Relaxed structures from a DFT study of Cl at the coincidence interface of Mo(110) with Ti(0001)

They can include metastable forms and reference structures, such as a clean host or a free molecule. Learned potentials proposed many of the starting structures, and made any amorphous part.

A periodic cell (ClMo90Ti56), relaxed in r2SCAN with the first 29 atoms held:
147
Lattice="0 7.7175 0 -13.6428 0 0 -0.4604 0.2847 22.5876" pbc="T T T"
Ti -8.291 3.054 19.287
Ti -9.329 5.986 19.28
Ti -10.351 1.197 19.369
Ti -13.25 1.734 19.386
Ti -2.464 1.994 19.376
Ti -5.329 2.305 19.384
Ti -11.328 4.028 19.397
Ti -0.557 4.403 19.378
Ti -3.414 4.654 19.372
Ti -6.286 5.035 19.383
Ti -12.299 6.763 19.404
Ti -1.513 7.059 19.379
Ti -4.371 7.33 19.373
Ti -7.268 7.846 19.357
Mo -0.627 0.633 21.62
Mo -8.83 0.688 21.631
Mo -3.367 0.73 21.611
Mo -9.736 3.237 21.642
Mo -1.538 3.235 21.611
Mo -4.283 3.332 21.618
Mo -13.357 5.752 21.632
Mo -2.453 5.841 21.608
Mo -7.922 5.859 21.638
Mo -5.194 5.923 21.632
Mo -11.559 0.61 21.684
Mo -6.092 0.772 21.662
Mo -12.452 3.169 21.651
Mo -7.003 3.317 21.664
Mo -10.648 5.784 21.671
Mo -12.923 1.693 1.243
Mo -4.74 1.729 1.244
Mo -2.012 1.711 1.223
Mo -2.922 4.292 1.224
Mo -0.19 4.268 1.231
Mo -1.102 6.847 1.226
Mo -3.83 6.869 1.233
Mo -10.176 1.685 1.278
Mo -7.468 1.728 1.292
Mo -11.09 4.255 1.262
Mo -8.37 4.286 1.298
Mo -5.653 4.308 1.256
Mo -12.01 6.834 1.254
Mo -9.27 6.839 1.296
Mo -6.562 6.882 1.272
Mo -11.118 0.439 3.472
Mo -8.375 0.441 3.486
Mo -5.648 0.443 3.481
Mo -2.933 0.447 3.462
Mo -0.208 0.435 3.455
Mo -12.027 3.007 3.463
Mo -9.292 3.017 3.482
Mo -6.552 3.014 3.486
Mo -3.839 3.021 3.467
Mo -1.118 3.011 3.455
Mo -12.938 5.577 3.458
Mo -10.206 5.588 3.477
Mo -7.462 5.583 3.489
Mo -4.744 5.592 3.472
Mo -2.026 5.588 3.457
Mo -12.955 1.747 5.678
Mo -10.206 1.744 5.688
Mo -4.756 1.748 5.716
Mo -2.039 1.741 5.69
Mo -7.478 1.754 5.71
Mo -11.122 4.316 5.688
Mo -8.386 4.326 5.701
Mo -5.664 4.324 5.72
Mo -2.948 4.316 5.697
Mo -0.225 4.32 5.675
Mo -12.039 6.891 5.681
Mo -9.296 6.893 5.697
Mo -6.569 6.898 5.717
Mo -3.852 6.89 5.706
Mo -1.133 6.888 5.684
Mo -11.135 0.483 7.871
Mo -8.405 0.495 7.928
Mo -2.949 0.46 7.938
Mo -0.225 0.465 7.888
Mo -12.047 3.048 7.855
Mo -3.86 3.041 7.946
Mo -1.141 3.036 7.893
Mo -9.315 3.067 7.911
Mo -6.591 3.068 7.95
Mo -12.955 5.615 7.874
Mo -10.226 5.636 7.896
Mo -7.501 5.645 7.945
Mo -4.769 5.622 7.949
Mo -2.044 5.608 7.916
Mo -5.68 0.487 7.953
Mo -12.972 1.727 10.05
Mo -0.236 4.281 10.044
Mo -2.045 1.704 10.126
Mo -10.232 1.869 10.062
Mo -2.962 4.302 10.143
Mo -11.135 4.39 10.086
Mo -8.429 4.46 10.145
Mo -1.128 6.833 10.117
Mo -12.047 6.926 10.075
Mo -3.87 6.9 10.15
Mo -9.339 7.047 10.126
Mo -4.785 1.784 10.155
Mo -7.518 1.868 10.152
Mo -5.694 4.387 10.16
Mo -6.604 6.987 10.154
Ti -12.814 5.213 12.247
Ti -11.403 1.137 12.294
Ti -1.076 2.813 12.27
Ti -9.531 3.535 12.334
Ti -13.844 7.781 12.344
Ti -2.931 0.383 12.391
Ti -5.732 0.596 12.4
Ti -8.573 0.838 12.418
Ti -3.859 3.033 12.393
Ti -6.692 3.233 12.41
Ti -1.963 5.463 12.361
Ti -4.776 5.677 12.399
Ti -7.584 5.878 12.408
Ti -10.346 6.247 12.384
Cl -12.542 3.065 13.25
Ti -2.407 1.951 14.71
Ti -5.302 2.336 14.732
Ti -8.244 2.861 14.735
Ti -3.353 4.657 14.729
Ti -12.212 6.577 14.736
Ti -4.345 7.352 14.738
Ti -7.241 7.82 14.738
Ti -10.117 0.794 14.83
Ti -0.519 4.271 14.78
Ti -6.241 5.075 14.752
Ti -9.09 5.642 14.777
Ti -1.458 6.933 14.754
Ti -13.252 1.454 14.859
Ti -11.116 3.836 14.909
Ti -2.838 0.329 17.034
Ti -11.613 1.971 17.039
Ti -3.815 3.02 17.044
Ti -6.653 3.431 17.041
Ti -10.628 6.799 17.014
Ti -5.709 0.721 17.054
Ti -8.59 1.201 17.107
Ti -0.949 2.601 17.055
Ti -9.549 4.013 17.101
Ti -12.652 4.829 17.062
Ti -1.905 5.32 17.054
Ti -4.747 5.727 17.062
Ti -7.591 6.183 17.083
Ti -13.594 7.552 17.086

A periodic cell (ClMo89Ti56), relaxed in r2SCAN with the first 29 atoms held:
146
Lattice="0 7.7175 0 -13.6428 0 0 -0.4604 0.2847 22.5876" pbc="T T T"
Ti -8.291 3.054 19.287
Ti -9.329 5.986 19.28
Ti -10.351 1.197 19.369
Ti -13.25 1.734 19.386
Ti -2.464 1.994 19.376
Ti -5.329 2.305 19.384
Ti -11.328 4.028 19.397
Ti -0.557 4.403 19.378
Ti -3.414 4.654 19.372
Ti -6.286 5.035 19.383
Ti -12.299 6.763 19.404
Ti -1.513 7.059 19.379
Ti -4.371 7.33 19.373
Ti -7.268 7.846 19.357
Mo -0.627 0.633 21.62
Mo -8.83 0.688 21.631
Mo -3.367 0.73 21.611
Mo -9.736 3.237 21.642
Mo -1.538 3.235 21.611
Mo -4.283 3.332 21.618
Mo -13.357 5.752 21.632
Mo -2.453 5.841 21.608
Mo -7.922 5.859 21.638
Mo -5.194 5.923 21.632
Mo -11.559 0.61 21.684
Mo -6.092 0.772 21.662
Mo -12.452 3.169 21.651
Mo -7.003 3.317 21.664
Mo -10.648 5.784 21.671
Mo -12.914 1.683 1.249
Mo -2 1.7 1.232
Mo -2.91 4.28 1.23
Mo -0.18 4.257 1.238
Mo -1.091 6.837 1.232
Mo -3.819 6.857 1.239
Mo -10.169 1.674 1.284
Mo -7.459 1.717 1.296
Mo -4.73 1.717 1.252
Mo -11.083 4.245 1.268
Mo -8.362 4.274 1.304
Mo -5.641 4.295 1.257
Mo -12.001 6.822 1.262
Mo -9.264 6.829 1.299
Mo -6.553 6.868 1.278
Mo -11.101 0.419 3.486
Mo -8.36 0.421 3.491
Mo -5.624 0.423 3.486
Mo -2.909 0.423 3.474
Mo -0.186 0.41 3.474
Mo -12.012 2.985 3.476
Mo -9.278 2.995 3.494
Mo -6.537 2.995 3.496
Mo -3.815 3.001 3.477
Mo -1.097 2.99 3.47
Mo -12.922 5.556 3.47
Mo -10.191 5.566 3.494
Mo -7.443 5.567 3.488
Mo -4.72 5.571 3.48
Mo -2.002 5.565 3.472
Mo -12.926 1.712 5.702
Mo -10.189 1.711 5.705
Mo -7.445 1.716 5.711
Mo -4.719 1.716 5.721
Mo -2.003 1.708 5.714
Mo -11.11 4.292 5.702
Mo -8.368 4.278 5.717
Mo -5.633 4.293 5.726
Mo -2.91 4.285 5.715
Mo -0.187 4.285 5.709
Mo -12.013 6.866 5.706
Mo -9.273 6.855 5.706
Mo -6.547 6.867 5.721
Mo -3.815 6.858 5.719
Mo -1.099 6.855 5.712
Mo -11.083 0.43 7.922
Mo -0.176 0.399 7.936
Mo -8.398 0.475 7.921
Mo -11.993 2.967 7.894
Mo -9.28 3.046 7.881
Mo -6.546 3.037 7.932
Mo -1.099 2.992 7.933
Mo -12.916 5.558 7.913
Mo -10.198 5.593 7.896
Mo -7.454 5.621 7.932
Mo -2.908 0.426 7.962
Mo -5.635 0.453 7.95
Mo -3.818 3.005 7.964
Mo -4.724 5.593 7.96
Mo -2.005 5.561 7.953
Mo -12.963 1.636 10.071
Mo -7.438 1.788 10.078
Mo -13.814 4.206 10.118
Mo -11.137 4.365 10.104
Mo -8.34 4.436 10.1
Mo -11.992 6.836 10.14
Mo -9.286 6.901 10.143
Mo -6.579 6.961 10.142
Mo -1.975 1.663 10.163
Mo -4.744 1.76 10.162
Mo -2.908 4.259 10.166
Mo -5.649 4.37 10.161
Mo -1.087 6.766 10.155
Mo -3.83 6.882 10.17
Cl -9.754 2.479 10.935
Ti -2.88 0.368 12.403
Ti -5.749 0.633 12.41
Ti -8.605 0.959 12.411
Ti -11.664 2.042 12.388
Ti -0.939 2.728 12.42
Ti -3.822 3.03 12.401
Ti -6.664 3.302 12.4
Ti -12.717 4.948 12.42
Ti -1.932 5.414 12.403
Ti -4.792 5.678 12.415
Ti -7.645 6.007 12.425
Ti -13.641 7.745 12.392
Ti -10.685 6.856 12.592
Ti -9.613 4.145 12.708
Ti -10.335 1.07 14.721
Ti -13.22 1.559 14.732
Ti -2.458 1.981 14.724
Ti -5.322 2.418 14.725
Ti -11.389 3.775 14.715
Ti -3.428 4.687 14.734
Ti -6.36 5.13 14.708
Ti -12.319 6.529 14.742
Ti -1.506 7.007 14.718
Ti -4.388 7.396 14.731
Ti -7.278 7.901 14.732
Ti -8.203 2.964 14.764
Ti -0.576 4.296 14.75
Ti -9.264 5.958 14.83
Ti -9.686 4.082 17.038
Ti -4.791 5.75 17.049
Ti -2.869 0.35 17.053
Ti -5.735 0.769 17.05
Ti -8.64 1.23 17.064
Ti -11.675 2.106 17.084
Ti -0.946 2.635 17.059
Ti -3.818 3.047 17.059
Ti -6.658 3.478 17.059
Ti -12.62 4.874 17.092
Ti -1.912 5.372 17.053
Ti -7.602 6.21 17.078
Ti -10.735 7.013 17.078
Ti -13.625 7.616 17.071

A periodic cell (ClMo89Ti56), relaxed in r2SCAN with the first 29 atoms held:
146
Lattice="0 7.7175 0 -13.6428 0 0 -0.4604 0.2847 22.5876" pbc="T T T"
Ti -8.291 3.054 19.287
Ti -9.329 5.986 19.28
Ti -10.351 1.197 19.369
Ti -13.25 1.734 19.386
Ti -2.464 1.994 19.376
Ti -5.329 2.305 19.384
Ti -11.328 4.028 19.397
Ti -0.557 4.403 19.378
Ti -3.414 4.654 19.372
Ti -6.286 5.035 19.383
Ti -12.299 6.763 19.404
Ti -1.513 7.059 19.379
Ti -4.371 7.33 19.373
Ti -7.268 7.846 19.357
Mo -0.627 0.633 21.62
Mo -8.83 0.688 21.631
Mo -3.367 0.73 21.611
Mo -9.736 3.237 21.642
Mo -1.538 3.235 21.611
Mo -4.283 3.332 21.618
Mo -13.357 5.752 21.632
Mo -2.453 5.841 21.608
Mo -7.922 5.859 21.638
Mo -5.194 5.923 21.632
Mo -11.559 0.61 21.684
Mo -6.092 0.772 21.662
Mo -12.452 3.169 21.651
Mo -7.003 3.317 21.664
Mo -10.648 5.784 21.671
Mo -4.726 1.707 1.248
Mo -1.999 1.692 1.231
Mo -2.908 4.273 1.232
Mo -0.179 4.25 1.237
Mo -3.818 6.849 1.241
Mo -1.089 6.828 1.235
Mo -12.913 1.674 1.25
Mo -10.167 1.666 1.283
Mo -7.458 1.708 1.295
Mo -11.082 4.235 1.269
Mo -8.363 4.265 1.301
Mo -5.641 4.287 1.26
Mo -12.001 6.814 1.26
Mo -9.262 6.819 1.301
Mo -6.552 6.86 1.275
Mo -11.1 0.401 3.484
Mo -8.359 0.404 3.494
Mo -5.626 0.409 3.49
Mo -2.905 0.41 3.474
Mo -0.186 0.398 3.473
Mo -12.009 2.97 3.474
Mo -9.274 2.978 3.496
Mo -6.529 2.98 3.485
Mo -3.811 2.985 3.477
Mo -1.093 2.974 3.472
Mo -12.915 5.537 3.477
Mo -7.442 5.548 3.49
Mo -1.999 5.549 3.472
Mo -10.188 5.552 3.491
Mo -4.715 5.556 3.479
Mo -12.917 1.69 5.709
Mo -10.193 1.695 5.702
Mo -7.454 1.684 5.722
Mo -4.719 1.696 5.723
Mo -1.999 1.687 5.714
Mo -11.096 4.269 5.71
Mo -8.357 4.259 5.705
Mo -5.634 4.27 5.722
Mo -2.904 4.261 5.716
Mo -0.187 4.26 5.711
Mo -12.013 6.833 5.703
Mo -9.272 6.833 5.705
Mo -6.531 6.839 5.713
Mo -3.807 6.836 5.718
Mo -1.092 6.829 5.712
Mo -11.078 0.368 7.89
Mo -8.363 0.447 7.889
Mo -5.63 0.432 7.937
Mo -0.182 0.387 7.93
Mo -12 2.955 7.907
Mo -9.284 2.993 7.903
Mo -6.535 3.014 7.934
Mo -1.091 2.957 7.949
Mo -12.903 5.512 7.932
Mo -10.174 5.55 7.919
Mo -7.481 5.588 7.921
Mo -2.902 0.399 7.963
Mo -3.809 2.987 7.96
Mo -1.992 5.539 7.959
Mo -4.718 5.566 7.951
Mo -12.902 1.602 10.105
Mo -10.212 1.755 10.117
Mo -7.436 1.831 10.113
Mo -13.815 4.151 10.146
Mo -11.075 4.231 10.143
Mo -8.368 4.302 10.121
Mo -5.661 4.345 10.142
Mo -12.047 6.753 10.081
Mo -6.52 6.9 10.086
Mo -1.989 1.638 10.165
Mo -4.73 1.749 10.162
Mo -2.909 4.261 10.169
Mo -1.053 6.76 10.162
Mo -3.822 6.857 10.164
Cl -8.864 7.508 10.883
Ti -2.88 0.379 12.401
Ti -5.721 0.647 12.402
Ti -11.753 2.206 12.43
Ti -0.986 2.748 12.403
Ti -3.849 3.029 12.41
Ti -6.696 3.341 12.422
Ti -12.699 5.042 12.401
Ti -1.94 5.427 12.405
Ti -4.811 5.698 12.411
Ti -7.656 6.005 12.4
Ti -10.679 6.968 12.41
Ti -13.636 7.766 12.425
Ti -9.69 4.079 12.575
Ti -8.642 1.39 12.689
Ti -7.245 0.217 14.745
Ti -10.413 1.047 14.721
Ti -2.476 2.005 14.729
Ti -5.396 2.424 14.706
Ti -11.364 3.819 14.732
Ti -0.558 4.316 14.726
Ti -3.441 4.705 14.734
Ti -6.335 5.18 14.718
Ti -9.353 6.024 14.718
Ti -12.281 6.578 14.733
Ti -1.509 7.016 14.723
Ti -4.371 7.438 14.732
Ti -13.273 1.6 14.755
Ti -8.288 3.163 14.817
Ti -7.637 6.214 17.048
Ti -2.864 0.362 17.055
Ti -5.736 0.776 17.06
Ti -8.666 1.261 17.055
Ti -11.66 2.117 17.091
Ti -0.956 2.666 17.061
Ti -3.844 3.052 17.051
Ti -6.648 3.5 17.064
Ti -9.725 4.173 17.066
Ti -12.643 4.886 17.084
Ti -1.911 5.379 17.053
Ti -4.792 5.784 17.05
Ti -10.722 7.031 17.076
Ti -13.626 7.634 17.076

A periodic cell (ClMo90Ti56), relaxed in r2SCAN with the first 29 atoms held:
147
Lattice="0 7.7175 0 -13.6428 0 0 -0.4604 0.2847 22.5876" pbc="T T T"
Ti -8.291 3.054 19.287
Ti -9.329 5.986 19.28
Ti -10.351 1.197 19.369
Ti -13.25 1.734 19.386
Ti -2.464 1.994 19.376
Ti -5.329 2.305 19.384
Ti -11.328 4.028 19.397
Ti -0.557 4.403 19.378
Ti -3.414 4.654 19.372
Ti -6.286 5.035 19.383
Ti -12.299 6.763 19.404
Ti -1.513 7.059 19.379
Ti -4.371 7.33 19.373
Ti -7.268 7.846 19.357
Mo -0.627 0.633 21.62
Mo -8.83 0.688 21.631
Mo -3.367 0.73 21.611
Mo -9.736 3.237 21.642
Mo -1.538 3.235 21.611
Mo -4.283 3.332 21.618
Mo -13.357 5.752 21.632
Mo -2.453 5.841 21.608
Mo -7.922 5.859 21.638
Mo -5.194 5.923 21.632
Mo -11.559 0.61 21.684
Mo -6.092 0.772 21.662
Mo -12.452 3.169 21.651
Mo -7.003 3.317 21.664
Mo -10.648 5.784 21.671
Mo -12.913 1.643 1.248
Mo -4.726 1.678 1.243
Mo -1.995 1.664 1.226
Mo -2.905 4.244 1.225
Mo -0.176 4.22 1.235
Mo -3.815 6.821 1.232
Mo -1.087 6.8 1.23
Mo -10.173 1.633 1.281
Mo -7.463 1.674 1.286
Mo -11.088 4.203 1.266
Mo -8.366 4.23 1.296
Mo -5.64 4.255 1.25
Mo -12.002 6.783 1.259
Mo -9.269 6.785 1.296
Mo -6.554 6.827 1.266
Mo -11.101 0.344 3.481
Mo -8.36 0.345 3.478
Mo -5.622 0.35 3.467
Mo -0.181 0.343 3.47
Mo -2.896 0.353 3.464
Mo -12.009 2.914 3.477
Mo -9.277 2.919 3.48
Mo -6.532 2.919 3.473
Mo -3.803 2.928 3.463
Mo -1.087 2.919 3.467
Mo -12.917 5.484 3.472
Mo -10.191 5.491 3.482
Mo -7.444 5.489 3.476
Mo -4.713 5.5 3.463
Mo -1.991 5.495 3.462
Mo -12.92 1.599 5.709
Mo -10.192 1.599 5.699
Mo -7.449 1.605 5.689
Mo -4.71 1.609 5.693
Mo -1.99 1.607 5.706
Mo -11.102 4.166 5.703
Mo -8.364 4.178 5.692
Mo -5.62 4.178 5.689
Mo -2.896 4.182 5.699
Mo -0.181 4.174 5.711
Mo -12.014 6.742 5.706
Mo -9.28 6.748 5.69
Mo -6.532 6.75 5.69
Mo -1.086 6.749 5.711
Mo -3.802 6.755 5.693
Mo -11.091 0.276 7.921
Mo -8.352 0.288 7.882
Mo -5.62 0.308 7.896
Mo -2.903 0.309 7.939
Mo -0.175 0.285 7.947
Mo -11.998 2.843 7.939
Mo -9.264 2.854 7.904
Mo -6.532 2.873 7.881
Mo -3.807 2.881 7.924
Mo -1.087 2.867 7.948
Mo -12.909 5.422 7.947
Mo -10.186 5.423 7.904
Mo -7.447 5.441 7.869
Mo -1.995 5.448 7.944
Mo -4.714 5.453 7.909
Mo -10.168 1.431 10.121
Mo -7.447 1.542 10.089
Mo -4.736 1.644 10.127
Mo -11.087 4.016 10.132
Mo -8.362 4.073 10.076
Mo -5.635 4.19 10.068
Mo -2.914 4.186 10.145
Mo -9.293 6.599 10.056
Mo -6.525 6.734 10.081
Mo -3.822 6.776 10.142
Mo -12.913 1.497 10.151
Mo -2.003 1.584 10.152
Mo -13.827 4.098 10.154
Mo -12.007 6.617 10.152
Mo -1.092 6.703 10.157
Ti -6.728 3.249 12.299
Ti -10.153 5.011 12.31
Ti -4.864 5.714 12.319
Ti -8.173 7.304 12.272
Ti -13.777 0.178 12.4
Ti -2.934 0.372 12.402
Ti -5.705 0.672 12.373
Ti -9.206 2.235 12.37
Ti -11.94 2.594 12.391
Ti -1.077 2.81 12.397
Ti -3.905 3.034 12.369
Ti -12.887 5.238 12.392
Ti -2.04 5.444 12.41
Ti -10.966 7.678 12.383
Cl -7.976 5.085 13.299
Ti -7.484 0.758 14.711
Ti -2.493 2.093 14.717
Ti -5.326 2.594 14.725
Ti -11.356 3.981 14.749
Ti -0.574 4.375 14.743
Ti -3.499 4.802 14.716
Ti -12.281 6.688 14.736
Ti -1.509 7.091 14.736
Ti -4.371 7.521 14.731
Ti -10.356 1.237 14.806
Ti -13.258 1.669 14.752
Ti -6.316 5.596 14.837
Ti -8.496 3.367 14.942
Ti -9.414 6.261 14.911
Ti -5.786 0.819 16.996
Ti -6.652 3.576 17.002
Ti -2.888 0.427 17.052
Ti -8.683 1.314 17.099
Ti -11.708 2.226 17.082
Ti -0.98 2.71 17.066
Ti -3.838 3.102 17.063
Ti -9.799 4.274 17.101
Ti -12.688 4.974 17.086
Ti -1.941 5.426 17.05
Ti -4.777 5.829 17.085
Ti -7.62 6.299 17.073
Ti -10.815 7.143 17.107
Ti -13.651 7.7 17.083

A slab (ClMo90Ti56, net moment 14.1 μB), relaxed in r2SCAN with the first 29 atoms held:
147
Lattice="0 7.7175 0 -13.6428 0 0 0 0 33.23" pbc="T T F"
Ti -8.291 3.054 13.339
Ti -9.329 5.986 13.331
Ti -7.268 0.128 13.408
Ti -10.351 1.197 13.42
Ti -13.25 1.734 13.438
Ti -2.464 1.994 13.427
Ti -5.329 2.305 13.435
Ti -11.328 4.028 13.448
Ti -0.557 4.403 13.429
Ti -3.414 4.654 13.423
Ti -6.286 5.035 13.434
Ti -1.513 7.059 13.43
Ti -4.371 7.33 13.424
Ti -12.299 6.763 13.455
Mo -11.559 0.61 15.735
Mo -0.627 0.633 15.671
Mo -8.83 0.688 15.682
Mo -3.367 0.73 15.662
Mo -6.092 0.772 15.713
Mo -12.452 3.169 15.702
Mo -9.736 3.237 15.693
Mo -1.538 3.235 15.662
Mo -7.003 3.317 15.715
Mo -4.283 3.332 15.669
Mo -13.357 5.752 15.683
Mo -10.648 5.784 15.722
Mo -2.453 5.841 15.659
Mo -7.922 5.859 15.689
Mo -5.194 5.923 15.683
Cl -6.147 6.915 4.647
Ti -5.742 0.902 6.436
Ti -4.76 5.814 6.423
Ti -0.881 2.585 6.513
Ti -3.821 3.101 6.524
Ti -12.589 4.793 6.548
Ti -1.874 5.322 6.539
Ti -7.763 6.372 6.476
Ti -13.547 7.542 6.543
Ti -2.795 0.368 6.554
Ti -8.749 1.472 6.597
Ti -11.617 2.023 6.576
Ti -6.756 3.554 6.578
Ti -9.65 4.23 6.589
Ti -10.616 6.978 6.593
Ti -7.339 0.366 8.667
Ti -13.239 1.527 8.733
Ti -2.476 2.063 8.71
Ti -5.382 2.518 8.715
Ti -11.276 3.742 8.744
Ti -0.546 4.263 8.722
Ti -3.489 4.79 8.704
Ti -6.368 5.325 8.655
Ti -12.247 6.487 8.742
Ti -1.504 7.006 8.727
Ti -4.446 7.507 8.663
Ti -10.321 0.97 8.79
Ti -8.35 3.135 8.778
Ti -9.292 5.928 8.775
Ti -2.88 0.362 11.102
Ti -5.755 0.797 11.082
Ti -0.942 2.636 11.123
Ti -3.832 3.071 11.112
Ti -6.674 3.54 11.102
Ti -9.689 4.143 11.15
Ti -1.91 5.362 11.111
Ti -4.797 5.796 11.086
Ti -7.632 6.268 11.108
Ti -13.607 7.619 11.136
Ti -8.65 1.295 11.152
Ti -11.665 2.099 11.161
Ti -12.631 4.871 11.152
Ti -10.705 6.996 11.16
Mo -10.629 1.949 17.925
Mo -13.37 1.958 17.889
Mo -7.923 1.991 17.934
Mo -5.19 1.994 17.886
Mo -2.457 1.977 17.867
Mo -11.542 4.519 17.91
Mo -8.825 4.548 17.943
Mo -0.636 4.533 17.875
Mo -6.104 4.572 17.895
Mo -3.369 4.557 17.867
Mo -12.459 7.097 17.902
Mo -9.724 7.104 17.941
Mo -7.016 7.144 17.914
Mo -4.278 7.134 17.875
Mo -1.547 7.112 17.869
Mo -11.558 0.685 20.131
Mo -8.821 0.688 20.137
Mo -6.088 0.692 20.123
Mo -3.365 0.694 20.108
Mo -0.642 0.682 20.112
Mo -12.466 3.253 20.123
Mo -9.736 3.263 20.138
Mo -6.996 3.261 20.131
Mo -4.273 3.27 20.111
Mo -1.551 3.259 20.108
Mo -13.375 5.824 20.117
Mo -10.649 5.833 20.136
Mo -7.907 5.832 20.136
Mo -5.181 5.841 20.115
Mo -2.457 5.835 20.106
Mo -2.457 1.975 22.346
Mo -3.364 4.548 22.345
Mo -0.642 4.548 22.347
Mo -4.273 7.12 22.347
Mo -1.55 7.12 22.346
Mo -13.376 1.975 22.35
Mo -10.644 1.974 22.361
Mo -7.912 1.975 22.36
Mo -5.181 1.975 22.352
Mo -11.555 4.546 22.36
Mo -8.822 4.547 22.36
Mo -6.091 4.548 22.356
Mo -12.466 7.12 22.355
Mo -9.733 7.119 22.361
Mo -7.002 7.12 22.359
Mo -11.556 0.689 24.595
Mo -8.823 0.689 24.599
Mo -6.09 0.688 24.594
Mo -3.365 0.689 24.588
Mo -0.64 0.689 24.589
Mo -12.466 3.262 24.593
Mo -9.734 3.261 24.598
Mo -7 3.261 24.596
Mo -4.273 3.261 24.59
Mo -1.549 3.261 24.587
Mo -13.375 5.834 24.591
Mo -10.646 5.834 24.597
Mo -7.912 5.834 24.598
Mo -5.182 5.833 24.592
Mo -2.457 5.834 24.587
Mo -13.375 1.978 26.719
Mo -10.645 1.978 26.72
Mo -7.912 1.972 26.719
Mo -5.182 1.972 26.718
Mo -2.457 1.975 26.718
Mo -8.823 4.547 26.719
Mo -6.091 4.544 26.719
Mo -3.364 4.546 26.718
Mo -11.556 4.55 26.72
Mo -0.641 4.55 26.718
Mo -12.466 7.123 26.719
Mo -9.734 7.122 26.719
Mo -7.001 7.117 26.719
Mo -4.272 7.117 26.718
Mo -1.549 7.121 26.718

A slab (ClMo90Ti56, net moment 14.5 μB), relaxed in r2SCAN with the first 29 atoms held:
147
Lattice="0 7.7175 0 -13.6428 0 0 0 0 33.23" pbc="T T F"
Ti -8.291 3.054 13.339
Ti -9.329 5.986 13.331
Ti -7.268 0.128 13.408
Ti -10.351 1.197 13.42
Ti -13.25 1.734 13.438
Ti -2.464 1.994 13.427
Ti -5.329 2.305 13.435
Ti -11.328 4.028 13.448
Ti -0.557 4.403 13.429
Ti -3.414 4.654 13.423
Ti -6.286 5.035 13.434
Ti -1.513 7.059 13.43
Ti -4.371 7.33 13.424
Ti -12.299 6.763 13.455
Mo -11.559 0.61 15.735
Mo -0.627 0.633 15.671
Mo -8.83 0.688 15.682
Mo -3.367 0.73 15.662
Mo -6.092 0.772 15.713
Mo -12.452 3.169 15.702
Mo -9.736 3.237 15.693
Mo -1.538 3.235 15.662
Mo -7.003 3.317 15.715
Mo -4.283 3.332 15.669
Mo -13.357 5.752 15.683
Mo -10.648 5.784 15.722
Mo -2.453 5.841 15.659
Mo -7.922 5.859 15.689
Mo -5.194 5.923 15.683
Cl -6.411 5.321 4.59
Ti -6.762 3.631 6.416
Ti -4.782 5.838 6.446
Ti -7.743 6.379 6.442
Ti -2.842 0.34 6.503
Ti -11.612 2.023 6.549
Ti -0.881 2.567 6.541
Ti -1.875 5.336 6.506
Ti -13.551 7.54 6.539
Ti -5.771 0.907 6.575
Ti -8.688 1.427 6.551
Ti -3.777 3.102 6.562
Ti -12.602 4.787 6.552
Ti -10.621 6.99 6.591
Ti -9.685 4.193 6.663
Ti -7.377 0.327 8.718
Ti -13.211 1.516 8.735
Ti -2.487 2.013 8.716
Ti -5.415 2.6 8.697
Ti -8.273 3.1 8.735
Ti -0.577 4.278 8.718
Ti -3.451 4.803 8.712
Ti -6.393 5.319 8.656
Ti -12.242 6.485 8.739
Ti -1.512 7.013 8.704
Ti -4.42 7.523 8.7
Ti -10.296 1.013 8.758
Ti -11.327 3.725 8.767
Ti -9.292 5.935 8.769
Ti -2.873 0.355 11.107
Ti -5.748 0.808 11.101
Ti -0.938 2.64 11.119
Ti -3.833 3.071 11.112
Ti -6.679 3.539 11.09
Ti -9.682 4.134 11.139
Ti -1.909 5.368 11.113
Ti -4.801 5.792 11.089
Ti -7.637 6.266 11.114
Ti -13.611 7.618 11.137
Ti -8.65 1.305 11.154
Ti -11.666 2.091 11.163
Ti -12.631 4.873 11.154
Ti -10.698 7 11.15
Mo -10.629 1.949 17.925
Mo -13.37 1.958 17.889
Mo -7.923 1.991 17.935
Mo -5.19 1.994 17.886
Mo -2.457 1.977 17.866
Mo -11.542 4.519 17.91
Mo -8.825 4.548 17.943
Mo -0.636 4.533 17.875
Mo -6.104 4.572 17.895
Mo -3.369 4.558 17.867
Mo -12.459 7.097 17.902
Mo -9.724 7.104 17.941
Mo -7.016 7.144 17.914
Mo -4.278 7.135 17.875
Mo -1.547 7.112 17.869
Mo -11.558 0.685 20.131
Mo -8.821 0.688 20.137
Mo -6.088 0.692 20.123
Mo -3.365 0.694 20.108
Mo -0.642 0.682 20.112
Mo -12.466 3.253 20.123
Mo -9.736 3.263 20.138
Mo -6.996 3.261 20.131
Mo -4.273 3.27 20.111
Mo -1.551 3.259 20.108
Mo -13.375 5.824 20.117
Mo -10.649 5.833 20.136
Mo -7.906 5.832 20.136
Mo -5.181 5.841 20.115
Mo -2.457 5.835 20.106
Mo -2.457 1.975 22.345
Mo -3.364 4.548 22.345
Mo -0.641 4.548 22.347
Mo -4.273 7.12 22.347
Mo -1.55 7.12 22.346
Mo -13.376 1.975 22.35
Mo -10.644 1.974 22.361
Mo -7.912 1.975 22.36
Mo -5.181 1.975 22.352
Mo -11.555 4.546 22.36
Mo -8.822 4.547 22.36
Mo -6.091 4.548 22.356
Mo -12.466 7.12 22.355
Mo -9.733 7.119 22.361
Mo -7.002 7.12 22.359
Mo -11.556 0.689 24.595
Mo -8.823 0.689 24.599
Mo -6.09 0.688 24.594
Mo -3.365 0.689 24.588
Mo -0.64 0.689 24.589
Mo -12.466 3.262 24.593
Mo -9.734 3.261 24.598
Mo -7 3.261 24.596
Mo -4.273 3.261 24.59
Mo -1.549 3.261 24.587
Mo -13.375 5.834 24.591
Mo -10.646 5.834 24.597
Mo -7.912 5.834 24.598
Mo -5.181 5.833 24.591
Mo -2.457 5.834 24.587
Mo -13.375 1.978 26.719
Mo -10.645 1.978 26.72
Mo -7.912 1.972 26.719
Mo -5.181 1.972 26.718
Mo -2.456 1.975 26.718
Mo -8.823 4.547 26.719
Mo -6.091 4.544 26.719
Mo -3.364 4.546 26.718
Mo -11.556 4.55 26.719
Mo -0.641 4.55 26.718
Mo -12.466 7.123 26.719
Mo -9.734 7.122 26.719
Mo -7.001 7.117 26.719
Mo -4.272 7.117 26.718
Mo -1.549 7.122 26.718
